Relaxed structures from a DFT study of interstitial H near the interface of amorphous SiO2 on amorphous InGaZnO4

They can include metastable forms and reference structures, such as a clean host or a free molecule. Learned potentials proposed many of the starting structures, and made any amorphous part.

A periodic cell (Ga20HIn20O150Si35Zn20, charge -1), relaxed in r2SCAN:
246
Lattice="11 0 0 0 11 0 0 0 26.3236" pbc="T T T"
Si 9.308 10.015 0.123
O 7.617 9.873 0.211
O 6.783 1.795 0.348
O 4.733 10.094 0.351
O 9.754 0.478 0.488
O 4.691 3.599 0.542
O 1.556 7.449 0.466
Zn 8.898 2.111 0.594
Zn 0.479 5.758 0.551
O 2.177 2.568 0.719
Ga 6.311 0.092 0.77
In 5.299 5.691 0.788
O 1.994 10.299 0.906
O 9.548 5.986 1.054
O 6.552 7.368 1.136
O 9.988 8.962 1.173
Zn 2.962 3.883 1.939
In 8.554 7.528 1.881
Ga 0.941 8.739 1.863
In 1.88 1.049 2.115
O 9.063 3.202 2.176
O 1.049 4.758 2.205
O 6.115 10.841 2.55
O 4.298 5.386 2.621
Zn 4.617 9.404 2.584
O 2.732 8.457 2.81
Ga 10.693 3.63 2.857
O 0.024 7.496 3.087
O 6.035 2.857 3.164
O 0.711 10.249 3.181
O 0.48 2.042 3.332
O 3.51 10.962 3.264
Zn 7.877 2.465 3.465
O 3.177 2.579 3.453
Ga 5.563 4.529 3.74
Zn 3.703 7.002 3.688
O 8.168 8.542 3.657
O 7.025 5.65 3.909
Zn 0.839 5.925 3.875
Zn 7.421 10.284 3.903
In 5.034 1.223 3.984
Ga 2.273 9.852 4.101
O 5.155 8.259 4.205
O 8.579 0.827 4.254
O 10.368 4.543 4.5
In 10.674 0.613 4.646
In 9.997 8.2 4.747
O 2.459 6.163 4.914
Zn 6.839 7.424 4.853
Ga 2.568 2.236 5.152
O 6.171 10.915 5.301
O 1.775 0.587 5.4
O 4.795 4.605 5.424
In 8.412 4.958 5.363
O 7.314 3.165 5.588
O 2.673 9.041 5.679
O 8.63 6.979 5.846
O 10.534 9.858 5.782
O 4.277 1.914 5.913
Zn 5.028 9.33 5.923
O 0.225 7.024 6.086
O 10.138 1.875 6.303
O 1.889 3.582 6.28
Zn 10.884 3.672 6.299
Ga 3.187 5.002 6.257
In 7.945 1.243 6.353
Ga 1.933 7.543 6.472
Ga 5.657 3.514 6.703
O 6.222 7.952 6.908
In 2.011 10.506 7.231
O 9.463 4.786 7.282
O 3.058 6.413 7.421
Ga 10.012 6.65 7.466
O 8.155 10.534 7.532
Ga 4.531 0.973 7.633
O 6.156 1.843 7.608
O 6.6 4.925 7.65
O 4.263 10.152 7.554
Zn 10.035 9.848 7.651
O 4.031 3.927 7.886
Ga 7.519 8.832 7.867
O 2.775 1.274 8.213
O 1.601 8.634 8.156
Zn 10.393 1.682 8.319
Zn 5.638 6.607 8.309
O 9.219 8.133 8.284
O 8.518 2.231 8.446
Ga 2.42 3.055 8.418
O 0.339 0.009 8.455
Ga 7.98 4.037 8.572
O 0.585 3.264 8.748
O 0.366 6.177 8.758
Ga 6.858 1.457 9.386
In 2.289 6.973 9.371
O 4.366 7.628 9.472
Ga 10.781 4.692 9.632
O 6.841 9.051 9.588
O 5.065 0.706 9.678
In 4.768 9.612 9.702
Zn 4.87 4.123 9.811
O 6.649 3.292 9.91
O 8.947 4.903 9.916
Zn 0.946 9.652 9.949
O 3.159 3.056 10.227
O 6.258 6.062 10.42
O 3.459 5.58 10.565
O 2.857 10.12 10.717
O 7.698 0.688 10.846
O 10.322 10.314 10.824
In 3.164 1.133 10.918
In 8.375 9.606 10.858
O 1.39 8.012 11.072
Ga 7.917 5.841 11.194
O 0.531 4.978 11.306
Ga 4.767 6.734 11.295
O 9.781 2.526 11.397
Zn 2.363 4.271 11.503
O 8.962 7.29 11.64
Ga 10.58 0.896 11.771
In 7.749 2.677 11.774
O 1.283 1.588 11.922
O 4.754 8.492 12.033
O 5.726 2.503 12.331
In 0.142 6.907 12.323
Zn 10.579 3.841 12.6
O 7.623 4.649 12.577
In 2.693 8.941 12.699
O 7.57 9.465 12.783
O 3.611 1.106 13.014
O 4.565 5.711 13.059
O 9.928 0.064 13.36
O 2.444 4.165 13.437
O 2.187 6.868 13.372
Si 5.112 1.53 13.51
Zn 8.508 7.893 13.523
Ga 5.754 9.196 13.506
O 5.933 0.127 13.642
Zn 7.911 0.219 13.606
O 10.26 5.503 13.646
O 10.401 8.397 13.657
O 1.365 10.169 13.744
In 1.901 2.011 13.948
In 5.958 4.214 13.869
Si 3.11 5.62 13.872
O 8.215 2.101 13.973
O 10.858 2.679 14.124
Si 10.823 9.895 14.106
O 6.646 7.759 14.382
O 4.077 9.225 14.497
O 5.095 2.526 14.756
Si 9.459 2.54 14.945
Si 9.759 5.451 15.182
O 8.65 6.645 15.393
O 9.085 4.021 15.508
O 6.351 5.298 15.51
O 3.408 5.646 15.464
Si 6.996 6.729 15.602
O 10.329 10.026 15.661
O 2.11 2.012 15.931
Si 4.046 9.691 16.068
O 9.698 1.541 16.19
O 0.016 5.683 16.157
O 5.369 10.591 16.288
O 2.735 10.519 16.496
O 7.878 10.752 16.506
Si 9.482 0 16.632
O 4.398 3.735 17.018
Si 3.587 5.108 16.987
O 6.637 7.403 17.024
Si 2.464 1.012 17.115
O 4.197 8.447 17.076
Si 6.494 0.18 17.266
O 6.304 1.782 17.408
O 2.094 4.924 17.61
Si 0.575 5.47 17.648
Si 4.953 2.542 17.928
O 4.446 6.099 17.945
Si 5.244 7.493 17.856
O 3.775 1.433 17.994
O 9.941 10.737 18.148
O 1.257 0.954 18.19
O 0.549 6.931 18.348
O 10.609 4.475 18.488
O 6.431 10.537 18.755
Si 10.922 0.685 19.028
O 10.061 2.027 19.301
O 5.713 8.067 19.303
O 5.333 3.15 19.386
O 2.573 8.04 19.652
Si 10.356 3.532 19.778
Si 1.129 7.316 19.793
Si 5.823 9.583 19.907
O 4.29 9.944 20.307
O 0.287 10.986 20.425
O 3.114 4.013 20.469
O 0.135 8.353 20.535
O 0.671 3.453 20.703
Si 4.701 3.877 20.671
O 9.137 4.096 20.702
O 1.304 5.981 20.677
O 5.241 5.391 20.9
Si 3.3 8.808 20.889
Si 1.766 4.517 21.177
Si 0.58 9.698 21.338
O 6.66 9.702 21.276
O 2.147 9.565 21.728
O 4.054 7.684 21.783
O 5.016 3.011 21.988
Si 4.975 6.405 22.137
Si 8.84 3.927 22.289
O 7.589 2.941 22.506
O 6.44 6.953 22.509
O 10.771 9.828 22.705
O 6.037 0.796 22.816
O 1.921 4.596 22.775
Si 6.694 10.322 22.797
O 8.882 7.997 22.859
Si 6.131 2.39 22.961
O 10.181 3.42 23.02
O 8.492 5.363 23.009
O 8.275 10.551 23.113
Si 7.841 6.836 23.257
O 4.298 5.576 23.373
Si 9.399 9.441 23.419
O 6.011 9.387 23.903
H 3.151 2.529 24.039
Si 2.788 5.25 23.976
O 2.203 6.726 24.351
O 5.832 2.85 24.482
Si 10.627 3.45 24.593
O 0.822 2.431 24.87
O 7.593 6.891 24.868
O 9.687 9.397 24.997
O 10.841 4.997 25.136
O 2.86 9.155 25.111
Si 2.433 2.539 25.337
O 9.193 3.138 25.347
O 2.668 4.351 25.312
O 3.132 0.897 25.498
Si 2.689 7.618 25.601
In 8.718 5.227 25.678
In 6.124 8.381 25.651
O 4.233 7.166 26.031
Si 6.002 3.118 26.062
Si 3.152 10.427 26.076
O 6.893 4.483 26.303

A periodic cell (Ga20HIn20O150Si35Zn20, charge +1), relaxed in r2SCAN:
246
Lattice="11 0 0 0 11 0 0 0 26.3236" pbc="T T T"
O 6.884 4.542 0.024
Si 9.315 10.078 0.128
O 4.753 10.287 0.077
O 7.623 9.967 0.186
O 9.763 0.554 0.437
O 6.721 1.888 0.402
O 1.551 7.473 0.522
Zn 8.842 2.15 0.623
O 4.638 3.751 0.572
Zn 0.458 5.783 0.611
Ga 6.282 0.156 0.745
O 2.164 2.505 0.744
O 2.098 10.428 0.821
In 5.407 5.796 0.947
O 9.555 6.03 1.015
O 6.65 7.465 1.173
O 9.999 9.042 1.199
In 8.641 7.569 1.936
Ga 0.927 8.723 1.915
Zn 3.005 3.882 1.996
In 1.903 1.004 2.214
O 9.054 3.238 2.193
O 1.073 4.735 2.212
O 6.07 10.787 2.507
O 4.316 5.403 2.694
Zn 4.631 9.38 2.713
O 2.716 8.458 2.838
Ga 10.697 3.617 2.881
O 10.963 7.479 3.098
O 6.019 2.85 3.172
O 0.744 10.251 3.152
O 0.46 2.023 3.343
O 3.523 10.933 3.332
O 3.157 2.54 3.454
Zn 7.875 2.49 3.493
O 8.168 8.546 3.707
Ga 5.576 4.516 3.801
Zn 3.675 6.995 3.751
O 7.038 5.638 3.93
Zn 0.811 5.915 3.918
Zn 7.416 10.291 3.884
In 5.048 1.212 4.015
O 8.568 0.828 4.248
Ga 2.259 9.844 4.16
O 5.146 8.22 4.258
O 10.371 4.537 4.517
In 10.655 0.616 4.674
In 9.975 8.184 4.809
O 2.431 6.142 4.944
Zn 6.839 7.405 4.893
Ga 2.578 2.221 5.184
O 6.169 10.893 5.293
O 1.771 0.572 5.406
In 8.413 4.945 5.402
O 4.787 4.592 5.462
O 7.303 3.154 5.589
O 2.682 9.016 5.713
O 10.6 9.844 5.78
O 4.282 1.902 5.932
O 8.617 6.963 5.894
Zn 5.031 9.316 5.965
O 0.212 7.005 6.115
O 10.114 1.877 6.317
O 1.889 3.566 6.292
Zn 10.891 3.665 6.334
Ga 3.177 4.991 6.291
In 7.931 1.238 6.369
Ga 1.916 7.534 6.515
Ga 5.652 3.507 6.744
O 6.221 7.935 6.926
O 9.466 4.766 7.31
In 2.03 10.5 7.255
O 3.045 6.401 7.448
Ga 10.012 6.633 7.514
O 8.19 10.501 7.475
O 6.167 1.836 7.64
O 4.271 10.152 7.58
Ga 4.545 0.971 7.67
O 6.613 4.91 7.668
Zn 10.062 9.836 7.653
O 4.027 3.918 7.91
Ga 7.53 8.824 7.858
O 2.789 1.268 8.241
O 1.593 8.627 8.178
Zn 10.389 1.67 8.332
Zn 5.66 6.605 8.348
O 9.227 8.133 8.314
O 0.354 0.014 8.449
O 8.513 2.203 8.494
Ga 2.42 3.045 8.451
Ga 7.984 4.019 8.598
O 0.584 3.254 8.753
O 0.365 6.164 8.789
In 2.293 6.962 9.396
Ga 6.868 1.444 9.454
O 4.364 7.629 9.492
O 6.849 9.082 9.57
O 5.087 0.701 9.715
Ga 10.783 4.672 9.657
In 4.776 9.608 9.729
Zn 4.863 4.123 9.833
O 6.643 3.292 9.934
O 8.945 4.902 9.938
Zn 0.959 9.649 9.952
O 3.162 3.053 10.253
O 6.264 6.086 10.419
O 3.474 5.572 10.586
O 2.863 10.122 10.731
In 8.417 9.522 10.833
O 10.323 10.322 10.784
In 3.161 1.13 10.932
O 7.718 0.694 10.953
O 1.401 8.015 11.083
Ga 7.919 5.871 11.196
O 0.553 4.983 11.317
Ga 4.77 6.738 11.312
O 9.786 2.567 11.372
Zn 2.38 4.272 11.532
O 8.971 7.32 11.62
Ga 10.565 0.918 11.711
In 7.755 2.763 11.778
O 1.271 1.597 11.904
O 4.746 8.492 12.056
In 0.15 6.908 12.319
O 5.729 2.548 12.379
Zn 10.594 3.851 12.597
O 7.605 4.711 12.601
In 2.691 8.945 12.703
O 7.547 9.436 12.736
O 3.599 1.14 13.04
O 4.559 5.723 13.085
O 9.927 0.089 13.302
Zn 7.89 0.277 13.313
O 2.179 6.882 13.395
Si 5.108 1.55 13.533
O 2.441 4.175 13.473
Zn 8.507 7.911 13.533
Ga 5.764 9.211 13.506
O 5.929 0.142 13.621
O 10.242 5.514 13.63
O 10.401 8.418 13.615
O 1.372 10.196 13.739
In 1.876 2.025 13.927
O 8.208 2.112 13.937
In 5.945 4.229 13.899
Si 3.105 5.638 13.895
Si 10.816 9.92 14.046
O 10.856 2.691 14.126
O 6.658 7.806 14.434
O 4.087 9.254 14.521
O 5.071 2.524 14.801
Si 9.438 2.55 14.915
Si 9.749 5.452 15.167
O 8.658 6.655 15.403
O 9.065 4.026 15.491
O 6.344 5.324 15.533
O 3.404 5.677 15.491
Si 7.007 6.748 15.628
O 10.318 10.037 15.601
O 1.995 1.982 15.964
O 0.024 5.66 16.131
Si 4.102 9.695 16.083
O 9.679 1.56 16.174
O 5.403 10.631 16.305
Si 9.525 0.015 16.59
O 2.777 10.525 16.565
O 7.942 10.715 16.675
O 4.424 3.783 17.049
Si 3.593 5.151 17.009
Si 2.597 1.043 17.058
O 6.668 7.394 17.074
O 4.244 8.474 17.108
Si 6.527 0.203 17.299
O 6.37 1.817 17.387
O 2.095 4.929 17.627
Si 0.577 5.495 17.622
Si 5.049 2.602 17.915
Si 5.275 7.508 17.894
O 3.84 1.491 17.986
O 4.437 6.135 17.988
O 10.222 10.77 18.041
O 0.561 6.978 18.285
O 1.478 1.102 18.47
O 10.598 4.519 18.487
O 6.379 10.612 18.799
Si 10.905 0.714 19.112
H 2.053 1.442 19.181
O 10.059 2.056 19.287
O 5.726 8.105 19.341
O 5.407 3.132 19.404
O 2.587 8.086 19.637
Si 1.147 7.346 19.731
Si 10.338 3.584 19.772
Si 5.826 9.623 19.941
O 3.125 3.915 20.405
O 4.291 9.963 20.367
O 0.306 0.005 20.473
O 0.151 8.361 20.514
O 1.343 5.973 20.552
O 0.679 3.452 20.66
Si 4.718 3.848 20.666
O 9.129 4.109 20.715
O 5.208 5.377 20.865
Si 3.312 8.8 20.907
Si 1.798 4.526 21.085
O 6.69 9.774 21.286
Si 0.589 9.673 21.369
O 4.04 7.653 21.792
O 2.153 9.551 21.752
O 4.987 3 22.01
Si 5.009 6.396 22.106
Si 8.832 3.952 22.308
O 6.483 6.937 22.427
O 7.556 3.001 22.534
O 1.964 4.682 22.672
O 10.781 9.823 22.724
Si 6.721 10.353 22.82
O 6.049 0.823 22.908
O 8.887 8.026 22.867
Si 6.115 2.423 23.013
O 10.178 3.415 23.018
O 8.539 5.394 23.036
O 8.303 10.592 23.134
Si 7.846 6.863 23.25
O 4.39 5.54 23.358
Si 9.402 9.461 23.447
Si 2.93 5.042 23.911
O 6.059 9.338 23.862
O 5.782 2.911 24.521
Si 10.573 3.424 24.602
O 2.36 6.341 24.71
O 0.74 2.333 24.836
O 2.966 3.682 24.798
O 7.567 6.903 24.854
O 9.697 9.406 25.02
O 2.997 0.912 25.14
O 2.836 9.075 25.085
O 10.911 4.914 25.194
O 9.131 3.157 25.334
Si 2.249 2.354 25.452
In 8.709 5.254 25.67
Si 2.751 7.561 25.713
In 6.177 8.446 25.674
Si 3.153 10.462 25.913
Si 5.947 3.212 26.105
O 4.304 7.261 26.193

A periodic cell (Ga20HIn20O150Si35Zn20, net moment 1 μB), relaxed in r2SCAN:
246
Lattice="11 0 0 0 11 0 0 0 26.3236" pbc="T T T"
Si 9.325 10.086 0.11
O 4.763 10.297 0.06
O 7.632 9.973 0.178
O 9.769 0.558 0.447
O 6.729 1.896 0.408
O 1.556 7.481 0.52
Zn 8.846 2.157 0.621
O 4.65 3.756 0.571
Zn 0.457 5.787 0.594
Ga 6.29 0.16 0.735
O 2.174 2.514 0.73
O 2.112 10.438 0.814
In 5.414 5.802 0.934
O 9.551 6.031 0.995
O 6.652 7.474 1.157
O 10.008 9.041 1.177
In 8.642 7.576 1.911
Ga 0.928 8.724 1.908
Zn 3.006 3.887 1.983
In 1.905 1.012 2.2
O 9.046 3.243 2.195
O 1.068 4.739 2.202
O 6.067 10.785 2.497
O 4.313 5.41 2.682
Zn 4.631 9.38 2.711
O 2.721 8.461 2.834
Ga 10.693 3.621 2.872
O 10.964 7.481 3.09
O 0.743 10.251 3.14
O 6.008 2.848 3.167
O 0.45 2.019 3.323
O 3.521 10.935 3.327
O 3.144 2.543 3.445
Zn 7.866 2.494 3.491
O 8.17 8.552 3.684
Ga 5.565 4.516 3.792
Zn 3.673 6.997 3.751
O 7.027 5.634 3.918
Zn 0.807 5.914 3.915
Zn 7.414 10.293 3.875
In 5.044 1.21 4.012
O 8.564 0.831 4.242
Ga 2.256 9.849 4.155
O 5.146 8.22 4.263
O 10.37 4.534 4.51
In 10.651 0.616 4.662
In 9.969 8.184 4.797
O 2.429 6.14 4.938
Zn 6.841 7.407 4.884
Ga 2.569 2.219 5.177
O 6.168 10.889 5.285
O 1.762 0.567 5.394
In 8.408 4.944 5.389
O 4.777 4.589 5.455
O 7.298 3.154 5.578
O 2.663 9.013 5.708
O 10.589 9.846 5.772
O 4.271 1.897 5.919
O 8.604 6.963 5.862
Zn 5.038 9.314 5.975
O 0.204 7.002 6.103
O 10.12 1.867 6.313
O 1.877 3.567 6.277
Zn 10.881 3.661 6.34
Ga 3.168 4.988 6.29
In 7.935 1.242 6.366
Ga 1.905 7.532 6.517
Ga 5.644 3.51 6.739
O 6.223 7.939 6.944
O 9.459 4.775 7.294
In 2.005 10.492 7.253
O 3.032 6.397 7.447
Ga 10.013 6.627 7.508
O 8.178 10.502 7.474
O 6.147 1.831 7.615
Zn 10.048 9.828 7.647
O 4.253 10.146 7.575
Ga 4.518 0.967 7.666
O 6.605 4.913 7.657
O 4.015 3.91 7.904
Ga 7.525 8.828 7.889
O 2.755 1.27 8.2
O 1.578 8.621 8.175
Zn 10.372 1.664 8.346
O 9.225 8.123 8.29
Zn 5.668 6.605 8.365
O 0.329 0 8.464
O 8.501 2.222 8.455
Ga 2.405 3.041 8.45
Ga 7.971 4.029 8.602
O 0.567 3.255 8.746
O 0.37 6.157 8.778
Ga 6.834 1.464 9.412
In 2.29 6.966 9.402
O 4.359 7.628 9.491
O 6.848 9.083 9.6
O 5.043 0.712 9.687
Ga 10.781 4.677 9.662
In 4.766 9.61 9.742
Zn 4.849 4.11 9.843
O 6.633 3.298 9.925
O 8.947 4.908 9.928
Zn 0.934 9.651 9.98
O 3.138 3.042 10.246
O 6.274 6.091 10.425
O 3.478 5.563 10.581
O 2.848 10.12 10.734
O 10.316 10.33 10.844
O 7.681 0.694 10.857
In 8.37 9.62 10.898
In 3.15 1.128 10.965
O 1.388 8.008 11.087
Ga 7.924 5.847 11.216
O 0.537 4.976 11.325
Ga 4.775 6.732 11.318
O 9.771 2.527 11.408
Zn 2.366 4.27 11.53
O 8.961 7.302 11.656
Ga 10.575 0.902 11.807
In 7.739 2.666 11.808
O 1.274 1.602 11.95
O 4.761 8.502 12.037
O 5.71 2.51 12.347
In 0.14 6.911 12.345
Zn 10.57 3.841 12.611
O 7.611 4.648 12.585
In 2.695 8.938 12.722
O 7.575 9.473 12.821
O 3.603 1.11 13.048
O 4.568 5.723 13.076
O 9.924 0.065 13.391
O 2.187 6.87 13.389
Si 5.107 1.537 13.532
O 2.452 4.171 13.46
Zn 8.509 7.895 13.548
Ga 5.755 9.199 13.522
O 10.235 5.506 13.642
O 5.929 0.134 13.651
Zn 7.908 0.213 13.689
O 10.404 8.399 13.682
O 1.367 10.174 13.749
In 5.956 4.222 13.893
Si 3.114 5.627 13.894
In 1.896 2.028 13.977
O 8.211 2.105 13.998
O 10.853 2.689 14.139
Si 10.83 9.897 14.129
O 6.638 7.755 14.394
O 4.075 9.218 14.504
O 5.095 2.534 14.779
Si 9.457 2.551 14.966
Si 9.753 5.457 15.185
O 8.649 6.653 15.405
O 9.079 4.031 15.525
O 6.353 5.3 15.536
O 3.417 5.65 15.485
Si 6.995 6.733 15.619
O 10.358 10.036 15.69
O 2.109 2.028 15.956
O 0.03 5.685 16.133
Si 4.048 9.695 16.072
O 9.707 1.553 16.209
O 5.375 10.596 16.272
O 2.736 10.524 16.493
O 7.89 10.76 16.476
Si 9.495 0.011 16.645
Si 3.588 5.12 17.011
O 6.644 7.412 17.041
Si 2.468 1.012 17.125
O 4.397 3.745 17.062
O 4.208 8.463 17.092
Si 6.504 0.186 17.241
O 6.313 1.787 17.387
O 2.09 4.948 17.628
Si 0.574 5.508 17.632
Si 4.963 2.528 17.931
Si 5.251 7.506 17.871
O 3.787 1.419 17.997
O 4.447 6.116 17.967
O 1.264 0.951 18.203
O 9.928 10.762 18.172
O 0.558 6.996 18.283
O 10.588 4.543 18.49
O 6.448 10.542 18.728
Si 10.921 0.713 19.038
O 10.07 2.067 19.291
O 5.724 8.082 19.321
O 5.357 3.087 19.41
O 2.594 8.104 19.605
Si 1.147 7.38 19.722
Si 10.342 3.577 19.763
Si 5.855 9.607 19.899
O 4.329 9.966 20.334
O 0.288 0.031 20.447
O 3.127 4.013 20.427
O 0.157 8.396 20.499
O 1.338 6.027 20.575
O 0.66 3.513 20.687
Si 4.709 3.849 20.66
O 9.12 4.118 20.705
O 5.273 5.36 20.861
Si 3.326 8.822 20.868
Si 1.781 4.573 21.093
Si 0.604 9.725 21.327
O 6.715 9.769 21.251
O 4.053 7.656 21.747
O 2.172 9.57 21.719
O 4.969 3.011 22.019
Si 5.023 6.403 22.071
H 2.353 1.567 22.278
Si 8.828 3.96 22.289
O 6.489 6.957 22.423
O 7.546 3.022 22.54
O 1.935 4.713 22.689
O 10.816 9.832 22.712
Si 6.74 10.356 22.78
O 6.063 0.825 22.872
O 8.906 8.034 22.859
Si 6.109 2.424 22.996
O 10.164 3.416 23.017
O 8.541 5.402 23.041
O 8.32 10.599 23.104
Si 7.856 6.879 23.234
O 4.387 5.56 23.332
Si 9.431 9.478 23.416
O 6.076 9.356 23.84
Si 2.934 5.057 23.895
O 5.777 2.883 24.52
Si 10.577 3.431 24.589
O 2.373 6.344 24.723
O 0.748 2.346 24.832
O 2.981 3.696 24.79
O 7.577 6.924 24.842
O 9.707 9.433 24.999
O 3.006 0.922 25.133
O 2.841 9.083 25.081
O 10.913 4.924 25.18
O 9.143 3.162 25.342
Si 2.26 2.369 25.435
In 8.712 5.263 25.636
In 6.186 8.456 25.647
Si 2.759 7.571 25.712
Si 3.162 10.473 25.901
Si 5.952 3.212 26.093
O 4.312 7.278 26.195
O 6.885 4.549 26.317

A periodic cell (Ga20HIn20O150Si35Zn20, net moment 1 μB), relaxed in r2SCAN:
246
Lattice="11 0 0 0 11 0 0 0 26.3236" pbc="T T T"
O 7.631 9.989 0.149
Si 9.319 10.073 0.077
O 9.783 0.568 0.267
O 6.747 1.901 0.398
O 1.534 7.531 0.511
Zn 8.841 2.131 0.593
O 4.622 3.727 0.577
Zn 0.47 5.837 0.635
Ga 6.292 0.166 0.734
O 2.11 2.55 0.707
O 2.179 10.509 0.803
In 5.39 5.812 0.958
O 9.573 6.053 1.003
O 6.698 7.441 1.113
O 9.989 9.08 1.193
Zn 2.97 3.912 2.006
In 8.655 7.583 1.966
Ga 0.895 8.721 1.956
O 9.037 3.254 2.127
In 1.913 1.034 2.21
O 1.054 4.76 2.205
O 6.05 10.779 2.483
O 4.28 5.41 2.686
Zn 4.614 9.382 2.748
Ga 10.672 3.631 2.858
O 2.672 8.468 2.85
O 5.996 2.865 3.148
O 10.908 7.483 3.102
O 0.733 10.275 3.127
O 0.415 2.023 3.29
O 3.518 10.939 3.346
O 3.121 2.546 3.438
Zn 7.859 2.517 3.462
O 8.145 8.563 3.723
Ga 5.555 4.53 3.796
Zn 3.64 7.002 3.755
O 7.018 5.651 3.915
Zn 7.4 10.31 3.879
In 5.043 1.226 4.014
Zn 0.764 5.921 3.956
O 8.553 0.853 4.216
Ga 2.233 9.873 4.172
O 5.118 8.215 4.266
O 10.34 4.531 4.5
In 10.634 0.629 4.658
In 9.94 8.199 4.84
O 2.404 6.146 4.946
Zn 6.816 7.409 4.905
Ga 2.561 2.23 5.183
O 6.154 10.899 5.284
O 1.748 0.581 5.387
In 8.385 4.95 5.405
O 4.762 4.599 5.456
O 7.273 3.156 5.573
O 2.651 9.024 5.717
O 10.62 9.858 5.782
O 4.262 1.911 5.919
O 8.589 6.966 5.904
Zn 5.017 9.32 5.973
O 0.191 7.001 6.116
O 10.102 1.87 6.314
O 1.861 3.575 6.28
Zn 10.864 3.662 6.336
Ga 3.153 4.995 6.294
In 7.916 1.246 6.358
Ga 1.894 7.541 6.526
Ga 5.63 3.511 6.737
O 6.201 7.938 6.934
O 9.451 4.77 7.308
In 1.984 10.5 7.254
O 8.174 10.493 7.446
O 3.026 6.404 7.451
Ga 9.999 6.628 7.527
O 6.135 1.831 7.622
O 4.243 10.15 7.578
Ga 4.508 0.97 7.664
O 6.597 4.91 7.661
Zn 10.04 9.839 7.651
O 4.003 3.915 7.908
Ga 7.518 8.82 7.867
O 2.748 1.271 8.201
O 1.576 8.625 8.19
Zn 10.362 1.668 8.345
O 9.218 8.134 8.315
Zn 5.654 6.599 8.351
O 0.319 0.006 8.479
O 8.489 2.215 8.462
Ga 2.397 3.041 8.459
Ga 7.967 4.026 8.602
O 0.561 3.249 8.759
O 0.359 6.16 8.797
Ga 6.826 1.46 9.416
In 2.289 6.957 9.407
O 4.359 7.619 9.496
O 6.837 9.088 9.578
O 5.039 0.711 9.699
Ga 10.779 4.671 9.669
In 4.758 9.607 9.721
Zn 4.844 4.11 9.835
O 6.627 3.296 9.933
O 8.944 4.88 9.946
Zn 0.94 9.64 9.976
O 3.139 3.034 10.254
O 6.287 6.093 10.433
O 3.482 5.557 10.593
O 2.852 10.113 10.744
In 8.378 9.61 10.848
O 7.685 0.693 10.867
O 10.328 10.309 10.863
In 3.165 1.12 10.972
O 1.395 7.998 11.099
Ga 7.931 5.842 11.221
O 0.54 4.965 11.336
Ga 4.784 6.73 11.31
O 9.783 2.51 11.425
Zn 2.369 4.262 11.534
O 8.986 7.285 11.66
Ga 10.59 0.886 11.808
In 7.75 2.68 11.79
O 1.286 1.59 11.966
O 4.767 8.489 12.043
In 0.143 6.899 12.347
O 5.729 2.51 12.369
Zn 10.582 3.825 12.618
O 7.626 4.648 12.601
In 2.703 8.924 12.709
O 7.575 9.465 12.774
O 3.619 1.108 13.064
O 4.582 5.716 13.086
O 9.945 0.056 13.407
O 2.192 6.86 13.403
Si 5.125 1.531 13.547
O 2.466 4.161 13.47
Zn 8.521 7.909 13.525
Ga 5.774 9.194 13.505
Zn 7.924 0.217 13.594
O 5.946 0.125 13.661
O 10.249 5.489 13.658
O 10.411 8.386 13.703
O 1.387 10.152 13.763
In 5.969 4.216 13.895
Si 3.127 5.619 13.893
In 1.91 2.024 13.979
O 8.225 2.092 13.999
Si 10.849 9.883 14.137
O 10.868 2.684 14.16
O 6.687 7.774 14.41
O 4.101 9.199 14.504
O 5.115 2.523 14.8
Si 9.465 2.534 14.968
Si 9.759 5.433 15.193
O 8.675 6.633 15.445
O 9.082 4.01 15.544
O 6.353 5.314 15.537
O 3.429 5.642 15.49
Si 7.024 6.734 15.624
O 10.393 10.029 15.707
O 2.106 2.01 15.97
O 0.043 5.636 16.149
Si 4.073 9.679 16.061
O 9.713 1.546 16.227
O 5.388 10.592 16.278
O 2.755 10.501 16.487
O 7.913 10.73 16.495
Si 9.512 10.998 16.642
Si 3.628 5.113 17.004
Si 2.494 0.985 17.115
O 4.43 3.737 17.072
O 6.672 7.408 17.054
O 4.231 8.454 17.095
Si 6.528 0.171 17.236
O 6.348 1.775 17.398
O 2.132 4.935 17.643
Si 0.628 5.51 17.624
Si 4.987 2.505 17.919
Si 5.275 7.5 17.869
O 3.814 1.397 17.983
O 4.473 6.108 17.973
O 1.316 0.903 18.231
O 9.945 10.757 18.18
O 0.604 7.007 18.255
O 10.673 4.559 18.558
O 6.466 10.533 18.728
Si 10.965 0.669 19.037
O 10.165 2.058 19.316
O 5.73 8.073 19.33
O 5.347 3.047 19.421
O 2.631 8.143 19.591
Si 1.201 7.396 19.686
Si 10.338 3.571 19.764
Si 5.885 9.599 19.896
O 3.052 3.848 20.434
O 4.372 9.977 20.366
O 0.29 0.006 20.468
O 1.429 6.014 20.499
O 0.197 8.363 20.505
Si 4.656 3.776 20.661
O 9.055 4.041 20.67
O 0.543 3.587 20.899
O 5.136 5.314 20.852
Si 3.354 8.839 20.874
Si 1.812 4.596 21.105
O 6.77 9.758 21.232
Si 0.622 9.697 21.342
O 4.051 7.653 21.749
O 2.193 9.577 21.723
O 4.939 2.961 22.028
Si 5.003 6.386 22.057
H 10.886 3.356 22.242
Si 8.697 3.969 22.236
O 6.506 6.881 22.324
O 7.505 2.983 22.567
O 1.948 4.769 22.693
O 10.832 9.787 22.724
O 8.899 8.014 22.806
Si 6.773 10.316 22.77
O 6.063 0.773 22.884
Si 6.053 2.366 23.027
O 10.153 3.393 22.957
O 8.557 5.395 22.963
O 8.349 10.586 23.101
Si 7.841 6.872 23.194
O 4.401 5.576 23.352
Si 9.435 9.436 23.413
O 6.136 9.262 23.787
Si 2.943 5.111 23.924
O 5.731 2.842 24.532
O 0.768 2.384 24.741
Si 10.589 3.462 24.653
O 2.367 6.403 24.712
O 2.971 3.741 24.788
O 7.56 6.882 24.788
O 9.683 9.334 24.993
O 3.013 0.973 25.087
O 2.838 9.128 25.066
O 10.911 4.955 25.158
O 9.121 3.179 25.261
Si 2.269 2.401 25.431
In 8.671 5.29 25.706
Si 2.75 7.627 25.721
In 6.186 8.463 25.656
Si 3.189 10.524 25.872
Si 5.924 3.199 26.109
O 4.295 7.311 26.208
O 6.843 4.547 26.285
O 4.804 10.346 26.275
